Relaxed structures: Cu2AlBS4

In Cu2AlBS4, every Al atom was replaced by Ga or In. Each began in the structure of Cu2AlBS4, and the atoms and the lattice relaxed within its symmetry.

Cu2AlBS4 (I-4), relaxed in r2SCAN:
{"group": "I-4", "cell": {"a": 5.122, "c": 9.851}, "sites": [["Al", "2b", 0, 0, 0.5], ["B", "2c", 0, 0.5, 0.25], ["Cu", "2a", 0, 0, 0], ["Cu", "2d", 0, 0.5, 0.75], ["S", "8g", 0.2192, 0.2794, 0.3638]]}

Cu2AlBS4 (I-4), relaxed in PBEsol:
{"group": "I-4", "cell": {"a": 5.07, "c": 9.855}, "sites": [["Al", "2b", 0, 0, 0.5], ["B", "2c", 0, 0.5, 0.25], ["Cu", "2a", 0, 0, 0], ["Cu", "2d", 0, 0.5, 0.75], ["S", "8g", 0.2195, 0.7226, 0.1369]]}

Cu2GaBS4 (I-4), relaxed in r2SCAN:
{"group": "I-4", "cell": {"a": 5.138, "c": 9.851}, "sites": [["B", "2c", 0, 0.5, 0.25], ["Cu", "2a", 0, 0, 0], ["Cu", "2d", 0, 0.5, 0.75], ["Ga", "2b", 0, 0, 0.5], ["S", "8g", 0.2184, 0.7222, 0.1373]]}
